Relaxed structures: Pm-3m CuAu3(110) on Pnma NiSi(001)

3 cells of CuAu3(110) on 4 of NiSi(001), with [1-11] along [010]; the film is strained by +4.3% and −3.9% in the plane and +0.4% along its normal. The learned potential PET-MAD placed the film on the substrate, for up to three pairs of terminations. DFT then relaxed up to 6 Å on each side of the interface, with the rest of the substrate held and the rest of the film rigid, and the same atoms of each slab alone.

The interface (45 Au, 15 Cu, 40 Ni and 40 Si atoms), relaxed in r2SCAN+rVV10:
140
Lattice="6.657 0 0 0 10.218 0 0 0 40.32" pbc="T T F"
Si 2.498 0.936 6.842
Si 5.826 0.936 6.842
Si 2.498 6.045 6.842
Si 5.826 6.045 6.842
Ni 0.832 2.421 7.259
Ni 4.16 2.421 7.259
Ni 0.832 7.53 7.259
Ni 4.16 7.53 7.259
Ni 0.833 5.022 7.921
Ni 4.161 5.022 7.921
Ni 0.833 10.131 7.921
Ni 4.161 10.131 7.921
Si 2.496 3.463 8.396
Si 5.825 3.463 8.396
Si 2.496 8.572 8.396
Si 5.825 8.572 8.396
Si 0.832 1.612 9.414
Si 4.161 1.612 9.414
Si 0.832 6.721 9.414
Si 4.161 6.721 9.414
Ni 2.496 0.024 9.969
Ni 5.825 0.024 9.969
Ni 2.496 5.133 9.969
Ni 5.825 5.133 9.969
Ni 2.496 2.599 10.629
Ni 5.825 2.599 10.629
Ni 2.496 7.708 10.629
Ni 5.825 7.708 10.629
Si 0.833 4.193 11.226
Si 4.161 4.193 11.226
Si 0.833 9.302 11.226
Si 4.161 9.302 11.226
Si 2.496 0.914 12.141
Si 5.825 0.914 12.141
Si 2.496 6.023 12.141
Si 5.825 6.023 12.141
Ni 0.832 2.513 12.729
Ni 4.161 2.513 12.729
Ni 0.832 7.622 12.729
Ni 4.161 7.622 12.729
Ni 0.832 5.068 13.412
Ni 4.161 5.068 13.412
Ni 0.832 10.177 13.412
Ni 4.161 10.177 13.412
Si 2.496 3.469 14
Si 5.825 3.469 14
Si 2.496 8.578 14
Si 5.825 8.578 14
Si 0.824 1.607 14.946
Si 4.162 1.645 14.931
Si 4.162 6.758 14.925
Si 0.831 6.713 14.954
Ni 2.554 0.034 15.542
Ni 5.783 0.02 15.543
Ni 2.562 5.14 15.543
Ni 5.759 5.129 15.543
Ni 2.479 2.604 16.154
Ni 5.823 2.566 16.184
Ni 2.496 7.716 16.172
Ni 5.825 7.676 16.183
Si 0.826 4.18 16.72
Si 0.839 9.287 16.747
Si 4.16 4.122 16.915
Si 4.169 9.263 16.891
Si 5.838 0.821 17.8
Si 2.613 1.141 17.82
Si 5.804 5.931 17.785
Si 2.6 6.214 17.808
Ni 0.687 2.53 18.27
Ni 0.683 7.597 18.282
Ni 4.401 7.617 18.43
Ni 4.446 2.514 18.502
Ni 1.005 5.023 18.779
Ni 1.071 10.128 18.83
Ni 4.026 10.105 19.029
Ni 4.02 4.994 19.059
Si 2.421 3.217 19.534
Si 2.392 8.345 19.535
Si 6.053 8.928 19.642
Si 5.99 3.875 19.698
Cu 6.106 6.354 20.278
Au 6.355 1.457 20.516
Cu 2.159 0.004 20.996
Cu 4.217 3.215 21.018
Au 2.079 5.184 21.042
Au 4.281 8.32 21.084
Au 1.951 2.389 22.029
Au 4.293 0.834 22.245
Au 6.46 4.149 22.175
Au 1.932 7.634 22.166
Au 6.518 9.421 22.191
Au 4.329 5.879 22.268
Cu 6.466 1.731 23.609
Au 4.183 3.392 23.676
Cu 1.995 5.129 23.712
Au 6.465 6.833 23.663
Cu 4.256 8.507 23.73
Au 2.036 10.213 23.694
Au 1.98 2.558 25.01
Au 6.446 4.262 25.024
Au 2.021 7.668 25.042
Au 6.453 9.388 25.048
Au 4.233 0.874 25.07
Au 4.245 5.962 25.073
Cu 2.007 0.014 26.459
Au 6.445 1.717 26.459
Cu 4.226 3.42 26.459
Au 2.007 5.123 26.459
Cu 6.445 6.826 26.459
Au 4.226 8.529 26.459
Au 4.226 0.865 27.879
Au 2.007 2.568 27.879
Au 6.445 4.271 27.879
Au 4.226 5.974 27.879
Au 2.007 7.677 27.879
Au 6.445 9.38 27.879
Au 2.007 0.013 29.309
Cu 6.443 1.719 29.297
Au 4.226 3.419 29.309
Cu 2.005 5.125 29.297
Au 6.444 6.825 29.309
Cu 4.224 8.531 29.297
Au 4.241 0.867 30.69
Au 1.99 2.563 30.688
Au 6.46 4.273 30.69
Au 4.21 5.969 30.688
Au 2.022 7.678 30.69
Au 6.428 9.375 30.688
Cu 2.009 0.014 32.187
Au 6.446 1.712 32.196
Cu 4.228 3.42 32.187
Au 2.008 5.118 32.196
Cu 6.447 6.826 32.187
Au 4.227 8.524 32.196
Au 4.158 0.834 33.499
Au 2.088 2.579 33.496
Au 6.377 4.24 33.499
Au 4.307 5.986 33.496
Au 1.939 7.646 33.499
Au 6.526 9.392 33.496

The strained slab of Pm-3m CuAu3(110) alone (45 Au and 15 Cu atoms), relaxed in r2SCAN+rVV10:
60
Lattice="6.657 0 0 0 10.218 0 0 0 25.6" pbc="T T F"
Au 6.469 1.704 6.519
Au 2.031 5.111 6.519
Au 4.25 8.517 6.519
Cu 2.032 0.001 6.665
Cu 4.251 3.406 6.665
Cu 6.47 6.812 6.665
Au 4.228 0.851 7.703
Au 2.053 2.558 7.704
Au 6.447 4.257 7.703
Au 4.272 5.964 7.704
Au 2.009 7.663 7.703
Au 6.491 9.37 7.704
Cu 6.468 1.706 9.243
Cu 2.03 5.112 9.243
Cu 4.249 8.518 9.243
Au 2.031 0.001 9.279
Au 4.25 3.407 9.279
Au 6.469 6.813 9.279
Au 4.259 0.852 10.624
Au 2.023 2.557 10.623
Au 6.478 4.258 10.624
Au 4.242 5.963 10.623
Au 2.04 7.663 10.624
Au 6.462 9.369 10.623
Cu 2.031 0.004 12.041
Au 6.469 1.707 12.041
Cu 4.25 3.41 12.041
Au 2.031 5.113 12.041
Cu 6.469 6.816 12.041
Au 4.25 8.519 12.041
Au 4.25 0.855 13.46
Au 2.031 2.558 13.46
Au 6.469 4.261 13.46
Au 4.25 5.964 13.46
Au 2.031 7.667 13.46
Au 6.469 9.37 13.46
Au 2.03 0.003 14.891
Cu 6.466 1.709 14.879
Au 4.249 3.409 14.891
Cu 2.028 5.115 14.879
Au 6.468 6.815 14.891
Cu 4.247 8.521 14.879
Au 4.264 0.857 16.272
Au 2.014 2.553 16.269
Au 6.484 4.263 16.272
Au 4.233 5.959 16.269
Au 2.046 7.669 16.272
Au 6.452 9.365 16.269
Cu 2.033 0.005 17.768
Au 6.47 1.703 17.777
Cu 4.252 3.411 17.768
Au 2.031 5.109 17.777
Cu 6.471 6.817 17.768
Au 4.25 8.515 17.777
Au 4.182 0.825 19.081
Au 2.112 2.57 19.078
Au 6.401 4.231 19.081
Au 4.331 5.976 19.078
Au 1.963 7.637 19.081
Au 6.55 9.382 19.078

The interface (45 Au, 15 Cu, 40 Ni and 40 Si atoms), relaxed in r2SCAN+rVV10:
140
Lattice="6.657 0 0 0 10.218 0 0 0 40.32" pbc="T T F"
Si 2.498 0.936 6.549
Si 5.826 0.936 6.549
Si 2.498 6.045 6.549
Si 5.826 6.045 6.549
Ni 0.832 2.421 6.965
Ni 4.16 2.421 6.965
Ni 0.832 7.53 6.965
Ni 4.16 7.53 6.965
Ni 0.833 5.022 7.628
Ni 4.161 5.022 7.628
Ni 0.833 10.131 7.628
Ni 4.161 10.131 7.628
Si 2.496 3.463 8.103
Si 5.825 3.463 8.103
Si 2.496 8.572 8.103
Si 5.825 8.572 8.103
Si 0.832 1.612 9.12
Si 4.161 1.612 9.12
Si 0.832 6.721 9.12
Si 4.161 6.721 9.12
Ni 2.496 0.024 9.675
Ni 5.825 0.024 9.675
Ni 2.496 5.133 9.675
Ni 5.825 5.133 9.675
Ni 2.496 2.599 10.336
Ni 5.825 2.599 10.336
Ni 2.496 7.708 10.336
Ni 5.825 7.708 10.336
Si 0.833 4.193 10.933
Si 4.161 4.193 10.933
Si 0.833 9.302 10.933
Si 4.161 9.302 10.933
Si 2.496 0.914 11.847
Si 5.825 0.914 11.847
Si 2.496 6.023 11.847
Si 5.825 6.023 11.847
Ni 0.832 2.513 12.436
Ni 4.161 2.513 12.436
Ni 0.832 7.622 12.436
Ni 4.161 7.622 12.436
Ni 0.832 5.068 13.118
Ni 4.161 5.068 13.118
Ni 0.832 10.177 13.118
Ni 4.161 10.177 13.118
Si 2.496 3.469 13.707
Si 5.825 3.469 13.707
Si 2.496 8.578 13.707
Si 5.825 8.578 13.707
Si 0.835 1.638 14.636
Si 4.162 6.736 14.646
Si 0.822 6.751 14.634
Si 4.157 1.625 14.653
Ni 5.845 0.04 15.238
Ni 2.467 5.138 15.218
Ni 2.482 0.027 15.261
Ni 5.84 5.139 15.25
Ni 2.488 2.565 15.892
Ni 5.829 2.607 15.9
Ni 2.487 7.702 15.858
Ni 5.822 7.71 15.888
Si 4.142 4.173 16.485
Si 4.169 9.303 16.523
Si 0.832 4.166 16.56
Si 0.829 9.283 16.564
Si 2.47 5.987 17.396
Si 2.489 0.849 17.516
Si 5.847 1.036 17.47
Si 5.847 6.184 17.529
Ni 3.993 2.553 18.047
Ni 3.997 7.627 17.993
Ni 0.983 2.538 18.106
Ni 0.992 7.624 18.06
Ni 4.184 5.057 18.563
Ni 0.802 5.037 18.677
Ni 0.631 10.055 18.728
Ni 4.362 10.112 18.666
Si 5.77 3.456 19.184
Si 2.539 8.926 19.317
Si 5.769 8.336 19.37
Si 2.564 3.757 19.475
Au 2.593 6.59 20.142
Au 2.505 1.392 20.163
Au 5.896 1.339 20.456
Au 5.709 5.718 20.486
Cu 0.686 3.524 20.999
Cu 4.038 9.651 21.116
Au 1.375 9.193 21.466
Cu 5.733 7.916 21.676
Au 3.008 4.475 21.819
Au 4.062 2.058 22.447
Au 0.968 6.292 22.494
Au 1.306 1.542 22.694
Au 3.353 7.621 22.731
Au 5.585 4.359 22.878
Au 5.81 10.087 22.949
Au 1.37 3.836 24.143
Au 3.285 10.21 24.125
Au 5.624 7.073 24.194
Cu 1.134 8.654 24.16
Cu 5.857 2.138 24.329
Cu 3.508 5.384 24.275
Au 3.479 2.709 25.443
Au 1.205 6.211 25.537
Au 1.243 1.066 25.582
Au 3.422 7.848 25.614
Au 5.614 9.586 25.621
Au 5.686 4.477 25.651
Cu 3.398 0.158 26.992
Au 5.617 1.861 26.992
Cu 1.179 3.563 26.992
Au 3.398 5.266 26.992
Cu 5.617 6.969 26.992
Au 1.179 8.672 26.992
Au 1.179 1.009 28.411
Au 3.398 2.712 28.411
Au 5.617 4.415 28.411
Au 1.179 6.118 28.411
Au 3.398 7.821 28.411
Au 5.617 9.524 28.411
Au 3.434 0.178 29.831
Cu 5.556 1.863 29.828
Au 1.215 3.584 29.831
Cu 3.337 5.269 29.828
Au 5.653 6.99 29.831
Cu 1.118 8.675 29.828
Au 1.064 0.944 31.123
Au 5.502 4.349 31.123
Au 3.283 7.755 31.123
Au 3.322 2.647 31.455
Au 1.103 6.053 31.455
Au 5.541 9.459 31.455
Cu 3.404 0.185 32.567
Cu 1.185 3.591 32.567
Cu 5.623 6.997 32.567
Au 5.614 1.903 32.706
Au 3.395 5.309 32.706
Au 1.176 8.715 32.706
Au 1.438 1.282 33.788
Au 5.876 4.688 33.788
Au 3.657 8.094 33.788

The strained slab of Pm-3m CuAu3(110) alone (45 Au and 15 Cu atoms), relaxed in r2SCAN+rVV10:
60
Lattice="6.657 0 0 0 10.218 0 0 0 26.88" pbc="T T F"
Au 1.421 1.301 6.688
Au 5.861 4.718 6.69
Au 3.633 8.113 6.684
Au 5.603 1.906 7.741
Au 3.381 5.307 7.74
Au 1.162 8.717 7.743
Cu 3.405 0.213 7.872
Cu 1.186 3.622 7.869
Cu 5.618 7.034 7.874
Au 3.308 2.653 8.992
Au 1.086 6.063 8.988
Au 5.527 9.47 8.997
Au 1.057 0.937 9.34
Au 5.493 4.341 9.34
Au 3.276 7.746 9.337
Au 3.43 0.22 10.612
Cu 5.573 1.9 10.617
Au 1.212 3.628 10.608
Cu 3.354 5.307 10.616
Au 5.65 7.032 10.611
Cu 1.137 8.711 10.616
Au 3.432 2.796 11.962
Au 1.214 6.2 11.962
Au 5.652 9.607 11.963
Au 1.213 1.093 12.062
Au 5.652 4.497 12.062
Au 3.432 7.903 12.06
Cu 3.393 0.195 13.426
Au 5.612 1.898 13.426
Cu 1.174 3.601 13.426
Au 3.393 5.304 13.426
Cu 5.612 7.007 13.426
Au 1.174 8.71 13.426
Au 1.174 1.046 14.845
Au 3.393 2.749 14.845
Au 5.612 4.452 14.845
Au 1.174 6.155 14.845
Au 3.393 7.858 14.845
Au 5.612 9.561 14.845
Au 3.429 0.215 16.265
Cu 5.551 1.901 16.262
Au 1.21 3.621 16.265
Cu 3.332 5.307 16.262
Au 5.648 7.027 16.265
Cu 1.113 8.713 16.262
Au 1.059 0.981 17.557
Au 5.497 4.387 17.557
Au 3.278 7.793 17.557
Au 3.317 2.684 17.889
Au 1.099 6.09 17.889
Au 5.537 9.496 17.889
Cu 3.399 0.223 19.001
Cu 1.18 3.629 19.001
Cu 5.618 7.035 19.001
Au 5.609 1.94 19.139
Au 3.39 5.346 19.139
Au 1.171 8.752 19.139
Au 1.433 1.319 20.222
Au 5.872 4.725 20.222
Au 3.653 8.131 20.222

The interface (45 Au, 15 Cu, 40 Ni and 40 Si atoms), relaxed in r2SCAN+rVV10:
140
Lattice="6.657 0 0 0 10.218 0 0 0 40.32" pbc="T T F"
Si 2.498 0.936 6.795
Si 5.826 0.936 6.795
Si 2.498 6.045 6.795
Si 5.826 6.045 6.795
Ni 0.832 2.421 7.211
Ni 4.16 2.421 7.211
Ni 0.832 7.53 7.211
Ni 4.16 7.53 7.211
Ni 0.833 5.022 7.874
Ni 4.161 5.022 7.874
Ni 0.833 10.131 7.874
Ni 4.161 10.131 7.874
Si 2.496 3.463 8.349
Si 5.825 3.463 8.349
Si 2.496 8.572 8.349
Si 5.825 8.572 8.349
Si 0.832 1.612 9.366
Si 4.161 1.612 9.366
Si 0.832 6.721 9.366
Si 4.161 6.721 9.366
Ni 2.496 0.024 9.921
Ni 5.825 0.024 9.921
Ni 2.496 5.133 9.921
Ni 5.825 5.133 9.921
Ni 2.496 2.599 10.582
Ni 5.825 2.599 10.582
Ni 2.496 7.708 10.582
Ni 5.825 7.708 10.582
Si 0.833 4.193 11.179
Si 4.161 4.193 11.179
Si 0.833 9.302 11.179
Si 4.161 9.302 11.179
Si 2.496 0.914 12.093
Si 5.825 0.914 12.093
Si 2.496 6.023 12.093
Si 5.825 6.023 12.093
Ni 0.832 2.513 12.682
Ni 4.161 2.513 12.682
Ni 0.832 7.622 12.682
Ni 4.161 7.622 12.682
Ni 0.832 5.068 13.364
Ni 4.161 5.068 13.364
Ni 0.832 10.177 13.364
Ni 4.161 10.177 13.364
Si 2.496 3.469 13.953
Si 5.825 3.469 13.953
Si 2.496 8.578 13.953
Si 5.825 8.578 13.953
Si 0.836 1.62 14.904
Si 4.156 1.64 14.874
Si 0.833 6.731 14.898
Si 4.151 6.747 14.881
Ni 2.527 0.032 15.498
Ni 5.789 0.027 15.472
Ni 2.517 5.141 15.503
Ni 5.797 5.141 15.473
Ni 2.509 2.601 16.142
Ni 5.814 2.575 16.12
Ni 2.495 7.707 16.139
Ni 5.816 7.685 16.126
Si 0.815 4.159 16.724
Si 0.817 9.269 16.715
Si 4.163 4.188 16.813
Si 4.163 9.276 16.824
Si 5.807 0.821 17.679
Si 5.814 5.942 17.684
Si 2.539 1.045 17.761
Si 2.541 6.183 17.799
Ni 0.606 2.498 18.278
Ni 4.401 2.532 18.313
Ni 0.622 7.61 18.286
Ni 4.411 7.641 18.353
Ni 0.904 5.011 18.813
Ni 0.915 10.128 18.793
Ni 4.123 5.042 18.973
Ni 4.101 10.147 18.977
Si 2.463 3.334 19.183
Si 2.459 8.45 19.235
Si 5.914 3.652 19.756
Si 5.988 8.795 19.809
Au 6.288 6.26 20.739
Au 6.264 1.026 20.769
Au 3.879 2.435 20.945
Au 4.043 7.827 21.02
Au 2.253 4.852 21.069
Au 2.111 10.097 21.08
Au 6.38 3.742 22.156
Cu 6.369 8.843 22.237
Au 1.794 7.218 22.407
Cu 1.863 2.101 22.521
Cu 4.242 5.508 22.515
Au 4.274 0.244 22.651
Au 4.164 2.975 23.741
Au 6.413 1.335 23.817
Au 1.877 4.582 23.807
Au 6.352 6.285 23.803
Au 4.081 7.938 23.832
Au 1.876 9.717 23.824
Cu 6.35 3.764 25.195
Au 4.13 5.44 25.244
Cu 1.888 7.168 25.241
Au 6.323 8.878 25.177
Cu 4.145 0.354 25.295
Au 1.962 2.054 25.255
Au 6.356 1.201 26.622
Au 4.137 2.904 26.622
Au 1.918 4.607 26.622
Au 6.356 6.31 26.622
Au 4.137 8.013 26.622
Au 1.918 9.716 26.622
Au 4.137 0.349 28.041
Cu 1.918 2.052 28.041
Au 6.356 3.755 28.041
Cu 4.137 5.458 28.041
Au 1.918 7.161 28.041
Cu 6.356 8.864 28.041
Au 6.348 1.198 29.464
Au 4.148 2.901 29.463
Au 1.91 4.604 29.464
Au 6.367 6.307 29.463
Au 4.129 8.01 29.464
Au 1.929 9.713 29.463
Cu 4.137 0.348 30.833
Au 1.919 2.05 30.807
Cu 6.356 3.754 30.833
Au 4.138 5.455 30.807
Cu 1.918 7.16 30.833
Au 6.357 8.861 30.807
Au 6.38 1.202 32.382
Au 4.114 2.9 32.383
Au 1.942 4.608 32.382
Au 6.333 6.306 32.383
Au 4.161 8.014 32.382
Au 1.895 9.712 32.383
Cu 1.92 2.05 33.42
Cu 4.139 5.456 33.42
Cu 6.358 8.862 33.42
Au 4.139 0.348 33.561
Au 6.358 3.755 33.561
Au 1.92 7.16 33.561

The strained slab of Pm-3m CuAu3(110) alone (45 Au and 15 Cu atoms), relaxed in r2SCAN+rVV10:
60
Lattice="6.657 0 0 0 10.218 0 0 0 25.6" pbc="T T F"
Au 6.416 1.189 6.547
Au 4.062 2.88 6.546
Au 1.978 4.595 6.547
Au 6.282 6.286 6.546
Au 4.197 8.001 6.547
Au 1.844 9.692 6.546
Au 4.129 0.332 7.846
Cu 1.91 2.037 7.846
Au 6.348 3.738 7.846
Cu 4.129 5.443 7.846
Au 1.91 7.144 7.846
Cu 6.348 8.849 7.846
Au 6.332 1.179 9.34
Au 4.144 2.894 9.34
Au 1.894 4.585 9.34
Au 6.363 6.3 9.34
Au 4.113 7.992 9.34
Au 1.925 9.706 9.34
Cu 4.128 0.335 10.723
Au 1.909 2.038 10.716
Cu 6.347 3.741 10.723
Au 4.128 5.444 10.716
Cu 1.909 7.147 10.723
Au 6.347 8.85 10.716
Au 6.347 1.187 12.139
Au 4.128 2.89 12.139
Au 1.909 4.593 12.139
Au 6.347 6.296 12.139
Au 4.128 7.999 12.139
Au 1.909 9.702 12.139
Au 4.128 0.335 13.559
Cu 1.909 2.038 13.559
Au 6.347 3.741 13.559
Cu 4.128 5.444 13.559
Au 1.909 7.147 13.559
Cu 6.347 8.85 13.559
Au 6.339 1.184 14.982
Au 4.139 2.887 14.98
Au 1.901 4.59 14.982
Au 6.358 6.293 14.98
Au 4.12 7.995 14.982
Au 1.92 9.699 14.98
Au 1.91 2.035 16.324
Au 4.129 5.441 16.324
Au 6.348 8.847 16.324
Cu 4.127 0.334 16.35
Cu 6.346 3.74 16.35
Cu 1.908 7.146 16.35
Au 6.371 1.188 17.899
Au 4.105 2.885 17.9
Au 1.933 4.593 17.899
Au 6.324 6.291 17.9
Au 4.152 7.999 17.899
Au 1.886 9.697 17.9
Cu 1.911 2.036 18.938
Cu 4.13 5.442 18.938
Cu 6.349 8.848 18.938
Au 4.13 0.334 19.079
Au 6.349 3.74 19.079
Au 1.911 7.146 19.079
